Relaxed point defects in La3BiO6 (Ibca)

Each is one defect in a periodic cell, named by the atoms that it adds and removes. Nearby atoms may have rearranged, and its site needn't be the most stable one. Unless it was free, the lattice is the bulk crystal's, which may come from another functional.

One O vacancy (Bi8La24O47, charge +2), relaxed in r2SCAN:
79
Lattice="-11.2838 0 0 0 -11.2958 0 0 0 11.352" pbc="T T T"
La -2.831 -11.012 -0.001
La -8.447 -0.252 0.011
La -5.663 -8.471 0.318
La -11.259 -2.819 0.336
O -3.948 -7.078 1.244
O -7.362 -9.838 1.294
O -9.57 -4.254 1.266
O -1.656 -1.369 1.282
O -1.241 -9.654 1.376
O -10.064 -7.319 1.354
O -4.417 -4.005 1.365
O -6.622 -1.481 1.507
O -4.346 -10.192 1.724
O -7.015 -6.851 1.696
O -1.338 -4.436 1.728
O -9.883 -1.219 1.708
La -8.598 -8.387 2.719
La -2.805 -8.474 2.835
Bi -5.314 -5.655 2.83
Bi -10.964 -5.583 2.833
La -2.837 -2.842 2.824
Bi -0.351 -0.031 2.814
La -8.447 -2.821 2.863
Bi -5.899 -0.006 2.861
O -4.352 -1.205 3.876
O -9.815 -10.045 3.998
O -1.366 -6.861 3.963
O -6.986 -4.433 3.962
O -4.495 -7.416 4.281
O -10.054 -3.955 4.271
O -1.26 -1.664 4.285
O -1.669 -9.917 4.405
O -9.558 -7.047 4.433
O -3.954 -4.275 4.411
O -7.366 -1.422 4.491
La -11.27 -8.473 5.335
La -5.652 -2.845 5.353
La -8.581 -11.11 5.744
La -2.809 -5.952 5.664
La -8.462 -5.349 5.68
La -2.805 -0.292 5.671
La -0.028 -2.845 6.003
La -5.568 -8.385 6.142
O -3.934 -9.901 6.931
O -7.331 -7.027 6.935
O -1.718 -4.258 6.901
O -1.22 -7.306 7.045
O -4.404 -1.644 7.036
O -9.624 -1.427 6.951
O -10.109 -9.68 7.084
O -6.866 -3.986 7.075
O -7.018 -10.051 7.173
O -4.295 -6.902 7.374
O -9.945 -4.439 7.377
O -1.357 -1.203 7.366
La -8.477 -8.479 8.49
La -2.79 -8.486 8.523
Bi -0.33 -5.654 8.51
La -8.471 -2.83 8.537
La -2.809 -2.839 8.499
Bi -10.979 -0.014 8.547
Bi -5.278 -0.032 8.513
Bi -6.004 -5.604 8.556
O -9.942 -6.87 9.617
O -1.348 -10.104 9.657
O -4.299 -4.414 9.657
O -6.983 -1.21 9.679
O -4.407 -9.65 9.974
O -6.897 -7.32 9.97
O -1.24 -3.972 9.988
O -10.007 -1.676 10.015
O -3.97 -1.364 10.036
O -9.567 -9.902 10.115
O -1.696 -7.055 10.106
O -7.297 -4.256 10.107
La -0.011 -8.487 10.993
La -5.601 -2.81 11.013
La -8.465 -5.94 11.321
La -2.817 -5.365 11.348

One O vacancy (Bi8La24O47, charge +1, atomic moments summing to 0.6 μB), relaxed in r2SCAN:
79
Lattice="-11.2838 0 0 0 -11.2958 0 0 0 11.352" pbc="T T T"
La -2.822 -10.984 0.007
La -2.823 -5.345 0.008
La -8.457 -0.299 0.016
La -5.639 -8.456 0.336
La 0.001 -2.818 0.344
O -9.602 -4.27 1.246
O -7.32 -9.887 1.278
O -10.002 -7.38 1.323
O -3.949 -7.031 1.266
O -6.968 -1.745 1.327
O -1.681 -1.361 1.289
O -1.227 -9.626 1.368
O -4.404 -3.967 1.377
O -4.261 -10.069 1.721
O -7.008 -6.858 1.702
O -1.339 -4.429 1.748
O -9.958 -1.202 1.72
La -8.553 -8.43 2.728
La -2.802 -8.457 2.845
Bi -10.96 -5.603 2.835
Bi -5.311 -5.631 2.844
La -8.467 -2.815 2.84
Bi -5.85 -0.022 2.817
Bi -0.349 -0.022 2.816
La -2.824 -2.826 2.853
O -9.834 -10.062 3.992
O -1.345 -6.836 3.994
O -6.998 -4.426 3.979
O -4.266 -1.208 3.996
O -4.46 -7.338 4.299
O -10.118 -4.024 4.273
O -1.224 -1.653 4.297
O -1.681 -9.874 4.443
O -9.541 -7.066 4.413
O -3.962 -4.264 4.424
O -7.344 -1.407 4.45
La -11.256 -8.469 5.338
La -5.654 -2.82 5.356
La -8.54 -11.097 5.718
La -2.809 -5.94 5.675
La -8.461 -5.361 5.671
La -2.802 -0.272 5.69
La -0.033 -2.847 6.011
La -5.564 -8.415 6.102
O -3.925 -9.878 6.945
O -7.327 -7.046 6.911
O -1.731 -4.242 6.922
O -9.596 -1.436 6.915
O -10.087 -9.673 7.067
O -1.193 -7.29 7.066
O -6.875 -3.986 7.065
O -4.428 -1.632 7.077
O -7.012 -10.052 7.203
O -4.285 -6.907 7.365
O -9.946 -4.45 7.372
O -1.352 -1.22 7.385
La -8.46 -8.489 8.486
La -2.797 -8.471 8.532
Bi -0.331 -5.657 8.519
Bi -5.999 -5.616 8.541
La -8.476 -2.839 8.524
La -2.821 -2.826 8.522
Bi -10.96 -0.003 8.541
Bi -5.285 -0.038 8.533
O -1.336 -10.106 9.639
O -9.938 -6.865 9.604
O -4.301 -4.441 9.648
O -6.99 -1.209 9.624
O -4.381 -9.617 9.998
O -6.888 -7.322 9.968
O -1.265 -3.95 10.009
O -10.03 -1.686 10
O -9.577 -9.909 10.087
O -1.691 -7.041 10.12
O -7.31 -4.284 10.07
O -3.985 -1.348 10.066
La -11.28 -8.488 10.987
La -5.647 -2.823 11.017
La -8.462 -5.949 11.328

One La vacancy (Bi8La23O48, charge -3), relaxed in r2SCAN:
79
Lattice="-11.2838 0 0 0 -11.2958 0 0 0 11.352" pbc="T T T"
La -2.834 -10.977 0.008
La -2.801 -5.359 0.001
La -8.467 -0.299 0.045
La -8.536 -5.942 0.058
La -0.015 -2.83 0.344
La -5.712 -8.418 0.393
O -7.134 -10.065 1.144
O -3.895 -7.045 1.237
O -9.566 -4.174 1.201
O -7.012 -1.828 1.24
O -1.791 -1.46 1.16
O -1.311 -9.578 1.307
O -10.417 -7.046 1.285
O -4.44 -3.986 1.393
O -6.811 -6.495 1.467
O -1.395 -4.41 1.667
O -9.987 -1.205 1.739
O -4.28 -10.072 1.768
Bi -5.954 -11.22 2.776
La -2.819 -8.471 2.838
Bi -5.308 -5.615 2.776
La -8.459 -2.825 2.839
La -2.817 -2.825 2.839
Bi -10.964 -5.722 2.901
Bi -0.328 -0.032 2.901
O -1.356 -6.873 3.906
O -6.931 -4.445 3.943
O -4.241 -1.24 4.007
O -10.11 -10.449 4.213
O -1.195 -1.659 4.284
O -6.502 -9.898 4.39
O -1.74 -9.898 4.439
O -4.328 -7.361 4.37
O -9.908 -3.82 4.435
O -9.785 -6.879 4.532
O -3.847 -4.187 4.519
O -7.357 -1.474 4.478
La -11.208 -8.522 5.283
La -5.623 -2.815 5.335
La -8.381 -10.999 5.622
La -8.458 -5.348 5.633
La -2.797 -5.965 5.665
La -2.84 -0.287 5.674
La -5.608 -8.479 5.994
La -11.235 -2.783 6.034
O -7.321 -7.038 6.922
O -1.675 -4.241 6.921
O -3.93 -9.905 6.962
O -1.22 -7.359 7.015
O -9.547 -1.348 6.971
O -10.011 -9.595 7.061
O -6.839 -3.991 7.071
O -4.416 -1.658 7.076
O -6.965 -10.071 7.435
O -4.273 -6.844 7.394
O -9.929 -4.428 7.41
O -1.35 -1.203 7.39
Bi -10.907 -11.271 8.515
Bi -5.312 -11.279 8.542
La -8.46 -8.47 8.513
La -2.819 -8.47 8.517
Bi -6.013 -5.674 8.517
Bi -0.324 -5.666 8.484
La -8.46 -2.823 8.514
La -2.818 -2.824 8.515
O -1.363 -10.096 9.63
O -9.955 -6.87 9.597
O -4.288 -4.444 9.636
O -6.991 -1.218 9.621
O -4.419 -9.587 10.014
O -6.915 -7.351 9.97
O -1.219 -3.991 9.952
O -10.078 -1.66 9.96
O -9.598 -9.904 10.105
O -1.703 -7.035 10.068
O -7.374 -4.298 10.057
O -3.963 -1.405 10.108
La -0.028 -8.467 11.035
La -5.685 -2.867 10.996

One La vacancy (Bi8La23O48, charge -2, atomic moments summing to 0.9 μB), relaxed in r2SCAN:
79
Lattice="-11.2838 0 0 0 -11.2958 0 0 0 11.352" pbc="T T T"
La -2.832 -10.983 0.016
La -8.525 -5.933 0.034
La -2.79 -5.36 0.011
La -8.448 -0.305 0.032
La -0.007 -2.809 0.338
La -5.695 -8.408 0.383
O -7.098 -10.081 1.121
O -3.887 -7.025 1.248
O -7.048 -1.879 1.23
O -1.789 -1.49 1.165
O -1.301 -9.578 1.303
O -10.485 -6.99 1.262
O -9.609 -4.216 1.252
O -6.792 -6.471 1.443
O -4.403 -3.988 1.405
O -9.987 -1.203 1.735
O -4.268 -10.055 1.792
O -1.307 -4.458 1.789
Bi -5.931 -11.208 2.764
La -2.794 -8.45 2.837
Bi -5.308 -5.611 2.776
La -8.46 -2.824 2.833
Bi -10.963 -5.673 2.891
La -2.812 -2.808 2.878
Bi -0.309 -0.018 2.903
O -1.322 -6.787 3.899
O -6.958 -4.442 3.958
O -4.222 -1.234 4.028
O -10.11 -10.434 4.209
O -10.119 -3.969 4.283
O -1.184 -1.628 4.299
O -6.48 -9.922 4.39
O -4.306 -7.356 4.372
O -9.8 -6.853 4.44
O -1.721 -9.851 4.465
O -3.859 -4.187 4.525
O -7.402 -1.511 4.502
La -11.191 -8.516 5.293
La -5.622 -2.809 5.348
La -8.382 -11.009 5.627
La -8.448 -5.366 5.634
La -2.806 -5.946 5.68
La -2.829 -0.27 5.692
La -5.607 -8.484 5.989
La -11.272 -2.798 6.039
O -7.353 -7.051 6.882
O -1.68 -4.234 6.948
O -3.93 -9.899 6.972
O -1.198 -7.328 7.027
O -9.577 -1.366 6.956
O -10.009 -9.596 7.055
O -6.857 -3.996 7.057
O -4.419 -1.643 7.093
O -9.919 -4.426 7.347
O -6.962 -10.08 7.432
O -4.281 -6.85 7.399
O -1.353 -1.226 7.389
Bi -10.909 -11.282 8.511
La -8.453 -8.482 8.51
La -2.822 -8.468 8.519
Bi -6.003 -5.67 8.518
Bi -0.327 -5.676 8.49
La -8.461 -2.828 8.497
La -2.824 -2.819 8.534
Bi -5.309 -11.281 8.552
O -1.36 -10.082 9.639
O -9.948 -6.878 9.586
O -6.99 -1.235 9.614
O -4.292 -4.474 9.656
O -4.391 -9.578 10.03
O -6.901 -7.345 9.954
O -1.239 -3.99 9.995
O -10.073 -1.668 9.957
O -9.593 -9.917 10.095
O -1.694 -7.017 10.061
O -7.386 -4.293 10.057
O -3.968 -1.407 10.121
La -0.023 -8.479 11.016
La -5.679 -2.874 10.999

One Bi vacancy (Bi7La24O48, charge -3), loosely relaxed in r2SCAN:
79
Lattice="-11.2838 0 0 0 -11.2958 0 0 0 11.352" pbc="T T T"
La -2.783 -10.978 0.042
La -8.451 -5.965 0.017
La -2.804 -5.341 0.018
La -5.628 -8.468 0.351
La -11.275 -2.774 0.372
O -1.935 -1.623 0.95
O -7.33 -9.883 1.224
O -1.513 -9.327 1.153
O -3.967 -7.018 1.27
O -9.568 -4.317 1.258
O -4.428 -4.018 1.348
O -10.046 -7.336 1.374
O -6.791 -1.681 1.363
O -9.754 -1.394 1.518
O -4.327 -10.109 1.738
O -6.982 -6.865 1.69
O -1.332 -4.473 1.717
Bi -10.92 -5.648 2.836
Bi -5.286 -5.647 2.835
La -8.466 -2.797 2.809
La -2.796 -2.786 2.808
Bi -5.967 0.001 2.837
La -8.469 -8.502 2.859
La -2.796 -8.51 2.864
O -4.324 -1.187 3.931
O -1.332 -6.823 3.954
O -6.98 -4.434 3.986
O -9.755 -9.904 4.157
O -6.794 -9.613 4.308
O -4.429 -7.276 4.324
O -10.043 -3.958 4.296
O -9.569 -6.98 4.411
O -3.969 -4.279 4.403
O -7.333 -1.417 4.448
O -1.513 -1.967 4.52
O -1.938 -9.671 4.722
La -11.277 -8.519 5.3
La -5.626 -2.825 5.323
La -2.786 -0.317 5.63
La -8.452 -10.982 5.678
La -2.799 -5.955 5.653
La -8.455 -5.332 5.656
La -5.624 -8.48 6.031
La -0.016 -2.834 6.003
O -7.316 -7.018 6.93
O -9.578 -1.403 6.919
O -4.006 -9.956 7.022
O -1.706 -4.281 6.973
O -4.394 -1.672 7.044
O -10.071 -9.604 7.089
O -1.218 -7.299 7.055
O -6.842 -3.978 7.057
O -7.016 -10.023 7.388
O -4.269 -6.868 7.388
O -9.917 -4.453 7.367
O -1.326 -1.191 7.418
La -8.475 -8.467 8.513
La -2.789 -8.495 8.491
Bi -5.971 -5.648 8.514
Bi -0.351 -5.649 8.511
La -8.473 -2.828 8.509
La -2.783 -2.797 8.538
Bi -10.93 -0.002 8.512
Bi -5.267 -0.001 8.51
O -1.328 -10.102 9.602
O -4.267 -4.424 9.633
O -7.016 -1.272 9.639
O -9.917 -6.844 9.655
O -10.069 -1.695 9.932
O -4.398 -9.626 9.982
O -6.846 -7.321 9.968
O -1.215 -4 9.97
O -4.006 -1.339 10.003
O -9.575 -9.893 10.105
O -1.704 -7.013 10.054
O -7.319 -4.278 10.091
La -0.015 -8.468 11.019
La -5.624 -2.818 10.991
La -8.456 -0.316 11.346

One interstitial O atom (Bi8La24O49, charge -2), loosely relaxed in r2SCAN:
81
Lattice="-11.2838 0 0 0 -11.2958 0 0 0 11.352" pbc="T T T"
La -2.816 -5.361 0.007
La -8.41 -0.314 0.023
La -5.644 -8.46 0.313
La -11.268 -2.815 0.337
O -7.385 -9.801 1.149
O -7.03 -1.877 1.236
O -1.709 -1.44 1.194
O -10.077 -7.286 1.347
O -3.966 -7.039 1.303
O -9.608 -4.282 1.283
O -4.345 -3.959 1.314
O -1.242 -9.644 1.409
O -4.306 -10.115 1.575
O -7.001 -6.834 1.686
O -1.32 -4.457 1.688
O -9.93 -1.202 1.697
La -8.482 -8.469 2.789
Bi -10.948 -5.637 2.825
Bi -5.302 -5.638 2.806
La -2.794 -2.859 2.819
La -8.433 -2.784 2.838
Bi -0.331 -11.26 2.86
La -2.938 -8.572 2.975
Bi -5.714 -11.097 3.075
O -9.948 -10.097 3.915
O -4.312 -1.386 3.882
O -1.39 -6.877 4.014
O -7.006 -4.432 3.991
O -7.074 -9.533 4.336
O -4.489 -7.138 4.3
O -10.089 -3.99 4.303
O -1.261 -1.664 4.31
O -4.359 -9.985 4.36
O -9.584 -7.026 4.402
O -3.92 -4.256 4.412
O -1.528 -9.92 4.456
O -7.336 -1.422 4.527
La -11.266 -8.429 5.341
La -5.637 -2.861 5.333
La -2.916 -0.21 5.589
La -8.48 -10.994 5.66
La -2.827 -5.933 5.676
La -8.457 -5.357 5.66
La -5.559 -8.57 5.94
La -0.027 -2.801 6.001
O -7.332 -7.024 6.944
O -1.71 -4.226 6.908
O -9.619 -1.391 6.935
O -10.024 -9.608 7.032
O -6.887 -3.994 7.047
O -4.434 -1.642 7.039
O -3.886 -9.942 7.115
O -1.21 -7.292 7.071
O -6.967 -10.106 7.354
O -4.283 -6.883 7.38
O -9.949 -4.445 7.382
O -1.331 -1.212 7.436
Bi -5.993 -5.705 8.449
Bi -5.271 -11.286 8.514
La -8.442 -8.499 8.5
La -2.799 -8.456 8.548
Bi -0.318 -5.641 8.523
La -8.457 -2.815 8.502
La -2.83 -2.817 8.504
Bi -10.954 -0.021 8.496
O -9.935 -6.856 9.613
O -4.265 -4.462 9.628
O -7.001 -1.236 9.616
O -1.329 -10.079 9.666
O -4.388 -9.596 9.992
O -6.872 -7.307 9.951
O -1.23 -3.966 9.978
O -10.068 -1.664 9.956
O -9.567 -9.883 10.108
O -1.666 -7.046 10.143
O -7.378 -4.278 10.068
O -3.947 -1.386 10.075
La -11.273 -8.495 11.03
La -5.661 -2.848 10.988
La -2.804 -11.008 11.335
La -8.471 -5.941 11.342

One interstitial La atom (Bi8La25O48, charge +3), loosely relaxed in r2SCAN:
81
Lattice="-11.2838 0 0 0 -11.2958 0 0 0 11.352" pbc="T T T"
La -8.472 -5.963 0.013
La -0.062 -2.837 0.329
La -5.611 -8.434 0.37
O -3.967 -6.943 1.196
O -9.628 -4.244 1.213
O -7.362 -10.042 1.318
O -1.088 -9.671 1.289
O -7.074 -1.773 1.289
O -1.744 -1.401 1.304
O -10.084 -7.364 1.389
O -4.519 -3.963 1.469
O -4.035 -9.801 1.733
O -7 -6.87 1.72
O -10.011 -1.209 1.696
O -1.382 -4.498 1.754
La -2.318 -8.01 2.417
Bi -6.339 -0.26 2.621
Bi -10.895 -5.618 2.842
Bi -5.339 -5.571 2.837
La -8.6 -2.886 2.837
Bi -0.346 -0.021 2.822
La -8.482 -8.462 2.865
La -2.798 -2.824 2.921
O -6.998 -4.388 3.928
O -9.939 -10.076 3.994
La -4.227 -9.914 4.002
O -1.237 -6.746 4.029
O -4.187 -1.129 4.112
O -7.376 -1.31 4.232
O -1.859 -9.802 4.265
O -6.717 -9.641 4.305
O -4.193 -7.575 4.262
O -10.065 -4.022 4.319
O -1.205 -1.68 4.384
O -9.549 -7.078 4.464
O -3.99 -4.269 4.47
La -0.014 -8.48 5.352
La -5.619 -2.794 5.351
La -8.469 -10.95 5.709
La -2.828 -5.993 5.689
La -8.461 -5.342 5.684
La -2.627 -0.438 5.924
La -11.254 -2.894 6.053
La -5.745 -8.335 6.225
O -3.911 -9.864 6.732
O -9.52 -1.417 6.872
O -10.037 -9.614 7.024
O -7.389 -6.956 7.019
O -1.693 -4.305 6.952
O -6.88 -3.924 7.03
O -1.245 -7.347 7.077
O -4.303 -1.718 7.054
O -6.991 -10.001 7.42
O -4.314 -6.857 7.419
O -9.934 -4.469 7.4
O -1.259 -1.335 7.512
La -2.835 -8.492 8.506
La -8.49 -8.443 8.544
Bi -0.354 -5.66 8.513
La -2.83 -2.897 8.545
La -8.47 -2.829 8.496
Bi -10.923 -0.005 8.519
Bi -6.023 -5.587 8.579
Bi -5.313 -0.042 8.587
O -1.353 -10.129 9.582
O -6.983 -1.18 9.641
O -9.934 -6.847 9.661
O -4.333 -4.41 9.692
O -4.455 -9.683 9.984
O -6.857 -7.297 10.011
O -1.244 -4.012 9.991
O -10.097 -1.672 9.961
O -9.588 -9.916 10.064
O -7.336 -4.26 10.087
O -3.983 -1.383 10.11
O -1.761 -7.087 10.167
La -11.244 -8.474 10.929
La -5.657 -2.836 11.005
La -2.783 -10.99 11.345
La -2.848 -5.301 11.316
La -8.585 -0.323 11.279

One interstitial La atom (Bi8La25O48, charge +2, atomic moments summing to 0.8 μB), loosely relaxed in r2SCAN:
81
Lattice="-11.2838 0 0 0 -11.2958 0 0 0 11.352" pbc="T T T"
La -5.598 -8.408 0.326
La -0.052 -2.825 0.343
O -7.383 -9.832 1.083
O -3.951 -6.92 1.209
O -9.632 -4.252 1.23
O -7.119 -1.846 1.239
O -1.062 -9.669 1.296
O -1.756 -1.402 1.309
O -10.068 -7.342 1.368
O -4.519 -3.974 1.485
O -4 -9.772 1.691
O -6.997 -6.817 1.701
O -10.022 -1.223 1.678
O -1.372 -4.469 1.768
La -2.35 -8.033 2.468
Bi -6.758 -0.155 2.651
La -8.491 -8.423 2.832
Bi -10.9 -5.605 2.835
Bi -5.335 -5.582 2.837
Bi -0.345 -0.007 2.828
La -8.572 -2.893 2.856
La -2.799 -2.807 2.947
La -4.304 -10.086 3.876
O -6.987 -4.421 3.928
O -9.956 -10.052 3.984
O -1.229 -6.744 4.049
O -4.09 -1.156 4.199
O -1.876 -9.852 4.258
O -6.741 -9.585 4.304
O -4.155 -7.674 4.272
O -10.067 -4.037 4.323
O -1.166 -1.69 4.399
O -9.548 -7.067 4.454
O -3.964 -4.298 4.469
O -7.379 -1.465 4.484
La -0.004 -8.482 5.342
La -5.597 -2.792 5.368
La -8.477 -10.956 5.714
La -2.82 -6.015 5.686
La -8.436 -5.347 5.689
La -2.603 -0.405 5.943
La -11.253 -2.903 6.067
La -5.696 -8.356 6.188
O -3.917 -9.885 6.792
O -9.565 -1.386 6.921
O -10.03 -9.6 7.015
O -7.361 -6.97 6.996
O -1.693 -4.322 6.96
O -6.874 -3.93 7.04
O -1.225 -7.354 7.081
O -4.31 -1.698 7.098
O -6.993 -10.016 7.391
O -4.299 -6.851 7.416
O -9.92 -4.476 7.405
O -1.265 -1.368 7.53
La -2.83 -8.479 8.517
La -8.467 -8.448 8.529
Bi -0.348 -5.66 8.513
La -8.455 -2.828 8.491
Bi -10.916 -0.013 8.513
Bi -6.012 -5.585 8.571
La -2.832 -2.903 8.556
Bi -5.3 -0.04 8.57
O -1.365 -10.113 9.592
O -9.92 -6.854 9.65
O -6.989 -1.193 9.62
O -4.327 -4.419 9.709
O -9.612 -9.927 10.02
O -4.429 -9.665 9.972
O -6.847 -7.269 9.979
O -1.227 -4.008 9.998
O -10.097 -1.666 9.954
O -7.33 -4.252 10.078
O -3.976 -1.375 10.106
O -1.748 -7.071 10.168
La -11.242 -8.469 10.929
La -5.659 -2.814 11.033
La -2.782 -10.987 11.344
La -8.465 -5.942 11.348
La -2.835 -5.291 11.335
La -8.576 -0.32 11.259

One interstitial Bi atom (Bi9La24O48, charge +5), loosely relaxed in r2SCAN:
81
Lattice="-11.2838 0 0 0 -11.2958 0 0 0 11.352" pbc="T T T"
La -2.89 -10.964 0.019
La -8.426 -5.992 0.08
La -11.271 -2.895 0.204
La -5.579 -8.475 0.407
O -7.33 -9.919 1.187
O -9.634 -4.336 1.218
O -1.552 -1.331 1.216
O -1.42 -9.492 1.317
O -4.255 -3.811 1.264
O -6.996 -1.833 1.258
O -9.89 -7.457 1.381
O -3.934 -6.995 1.368
O -9.908 -1.291 1.582
O -1.304 -4.441 1.687
O -4.297 -10.051 1.816
O -6.924 -6.913 1.844
Bi -0.215 -0.039 2.402
Bi -10.974 -5.612 2.709
Bi -5.292 -5.724 2.814
La -8.468 -2.847 2.837
La -2.801 -2.819 2.78
Bi -5.959 -0.034 2.778
La -8.433 -8.577 2.867
La -2.795 -8.46 2.925
O -4.305 -1.239 3.87
O -6.989 -4.432 3.994
O -1.364 -6.799 4.114
O -0.785 -1.428 4.1
O -10.132 -4.176 4.192
O -9.873 -10.272 4.282
O -6.693 -9.77 4.297
O -4.535 -7.207 4.325
O -7.259 -1.466 4.377
O -3.716 -4.118 4.506
O -9.337 -7.2 4.568
O -1.616 -9.849 4.655
La -5.607 -2.915 5.267
La -11.231 -8.151 5.459
La -8.402 -5.385 5.624
Bi -0.093 0 5.641
La -8.147 -11.105 5.737
La -2.909 -5.927 5.72
La -3.265 -0.162 5.652
La -0.081 -3.184 5.935
La -5.726 -8.387 6.057
O -9.688 -1.519 6.588
O -4.012 -9.688 6.91
O -1.696 -1.42 6.893
O -4.729 -1.477 7.047
O -1.721 -4.396 7.095
O -6.631 -4.161 7.109
O -10.069 -9.609 7.229
O -1.234 -7.211 7.169
O -7.305 -6.894 7.2
O -9.885 -4.437 7.246
O -6.993 -9.983 7.442
O -4.486 -6.716 7.534
La -8.526 -2.819 8.387
La -2.932 -2.797 8.409
Bi -6.052 -5.636 8.547
La -8.479 -8.46 8.598
La -2.885 -8.424 8.583
Bi -0.436 -5.643 8.608
Bi -5.38 -0.003 8.606
Bi -10.942 -11.124 8.803
O -4.481 -4.554 9.515
O -7.008 -1.254 9.519
O -1.354 -10.041 9.676
O -9.849 -6.924 9.783
O -7.337 -4.383 9.865
O -9.982 -1.713 9.906
O -6.627 -7.134 9.966
O -1.45 -3.874 9.974
O -9.708 -9.976 10.15
O -4.296 -9.528 10.11
O -1.668 -6.935 10.089
O -4.011 -1.395 10.062
La -5.68 -2.848 10.976
La -0.033 -8.371 11.098
La -8.382 -0.368 11.323
La -2.883 -5.319 11.351

One interstitial Bi atom (Bi9La24O48, charge +3), loosely relaxed in r2SCAN:
81
Lattice="-11.2838 0 0 0 -11.2958 0 0 0 11.352" pbc="T T T"
La -0.042 -2.84 0.31
La -5.635 -8.409 0.369
O -3.981 -6.919 1.179
O -9.609 -4.219 1.209
O -7.315 -10.002 1.328
O -1.04 -9.697 1.28
O -1.74 -1.433 1.288
O -10.147 -7.323 1.39
O -7.003 -1.71 1.357
O -4.566 -4.005 1.473
O -7.033 -6.849 1.695
O -1.373 -4.551 1.728
O -10.006 -1.193 1.702
O -3.939 -9.715 1.802
La -2.211 -7.902 2.301
Bi -10.87 -5.581 2.842
Bi -5.366 -5.58 2.818
La -8.563 -2.87 2.835
Bi -6.304 -0.196 2.774
Bi -0.337 -0.048 2.794
La -8.517 -8.469 2.855
La -2.805 -2.869 2.923
Bi -4.076 -9.782 3.915
O -7.001 -4.395 3.914
O -10.008 -10.075 3.99
O -1.219 -6.718 4.033
O -4.23 -1.302 4.049
O -1.925 -9.751 4.197
O -4.091 -7.658 4.181
O -6.898 -9.6 4.319
O -10.032 -3.976 4.337
O -7.38 -1.319 4.299
O -1.245 -1.701 4.379
O -9.568 -7.083 4.48
O -4.002 -4.338 4.468
La -5.634 -2.836 5.342
La -0.02 -8.462 5.354
La -8.509 -10.948 5.713
La -2.812 -5.997 5.706
La -8.467 -5.355 5.686
La -2.752 -0.467 5.867
La -11.269 -2.872 6.045
La -5.736 -8.451 6.201
O -3.902 -9.912 6.921
O -1.703 -4.307 6.944
O -9.556 -1.412 6.902
O -10.058 -9.604 7.026
O -7.356 -6.995 6.982
O -6.897 -3.966 7.036
O -1.245 -7.348 7.087
O -4.362 -1.72 7.067
O -6.999 -10.035 7.417
O -4.32 -6.883 7.383
O -9.953 -4.481 7.41
O -1.303 -1.298 7.471
La -8.48 -8.45 8.524
La -2.84 -8.478 8.548
Bi -6.023 -5.614 8.549
Bi -0.332 -5.643 8.494
La -2.829 -2.876 8.54
La -8.468 -2.828 8.502
Bi -10.933 -0.024 8.515
Bi -5.294 -0.033 8.601
O -1.352 -10.134 9.613
O -9.926 -6.844 9.634
O -4.34 -4.394 9.66
O -6.99 -1.211 9.665
O -6.866 -7.306 10.009
O -1.233 -3.994 9.969
O -10.084 -1.668 9.97
O -9.556 -9.921 10.058
O -4.436 -9.688 10.057
O -7.341 -4.262 10.082
O -3.971 -1.383 10.12
O -1.772 -7.107 10.247
La -11.219 -8.482 10.907
La -5.677 -2.828 11.013
La -2.75 -11.002 11.342
La -8.484 -5.94 11.345
La -2.857 -5.28 11.282
La -8.533 -0.307 11.304

One interstitial Bi atom (Bi9La24O48, charge +2, atomic moments summing to 0.8 μB), loosely relaxed in r2SCAN:
81
Lattice="-11.2838 0 0 0 -11.2958 0 0 0 11.352" pbc="T T T"
La -5.619 -8.392 0.337
La -0.032 -2.822 0.325
O -7.365 -9.837 1.144
O -3.955 -6.917 1.188
O -9.618 -4.229 1.235
O -1.026 -9.691 1.286
O -7.041 -1.777 1.287
O -1.744 -1.431 1.287
O -10.126 -7.292 1.371
O -4.542 -4.007 1.485
O -3.942 -9.755 1.739
O -7.026 -6.806 1.692
O -1.355 -4.498 1.744
O -10.004 -1.209 1.686
La -2.3 -7.996 2.411
Bi -6.721 -0.079 2.747
La -8.544 -8.408 2.84
Bi -10.889 -5.564 2.837
Bi -5.347 -5.596 2.826
Bi -0.345 -0.041 2.799
La -8.534 -2.872 2.852
La -2.798 -2.837 2.941
Bi -4.247 -10.039 3.803
O -6.981 -4.421 3.917
O -10.024 -10.053 3.981
O -1.231 -6.732 4.047
O -1.992 -9.859 4.189
O -4.126 -7.777 4.195
O -4.081 -1.253 4.159
O -6.935 -9.5 4.334
O -10.025 -3.991 4.334
O -1.18 -1.711 4.393
O -9.583 -7.076 4.492
O -3.973 -4.34 4.457
O -7.374 -1.448 4.513
La -0.031 -8.474 5.343
La -5.598 -2.803 5.356
La -8.507 -10.945 5.717
La -2.816 -6.008 5.696
La -8.442 -5.355 5.686
La -2.674 -0.41 5.9
La -11.258 -2.889 6.059
La -5.677 -8.445 6.164
O -1.702 -4.32 6.944
O -9.588 -1.38 6.938
O -3.913 -9.928 6.987
O -10.066 -9.598 7.018
O -7.326 -6.994 6.964
O -6.866 -3.965 7.04
O -1.241 -7.362 7.078
O -4.347 -1.686 7.1
O -6.991 -10.045 7.394
O -4.303 -6.869 7.383
O -9.929 -4.484 7.413
O -1.28 -1.333 7.508
La -8.46 -8.446 8.501
Bi -6.008 -5.609 8.543
Bi -0.323 -5.648 8.493
La -2.829 -2.884 8.546
La -8.444 -2.819 8.493
Bi -10.919 -0.024 8.517
La -2.834 -8.46 8.57
Bi -5.274 -0.017 8.564
O -1.354 -10.111 9.611
O -9.913 -6.847 9.63
O -6.998 -1.223 9.646
O -4.32 -4.417 9.676
O -9.571 -9.918 10.022
O -4.415 -9.664 10.04
O -6.861 -7.292 9.983
O -1.212 -3.998 9.974
O -10.079 -1.669 9.962
O -7.33 -4.257 10.068
O -3.956 -1.384 10.113
O -1.742 -7.077 10.224
La -11.223 -8.478 10.915
La -5.668 -2.819 11.026
La -2.755 -11.003 11.329
La -8.469 -5.917 11.334
La -2.837 -5.28 11.312
La -8.543 -0.314 11.266
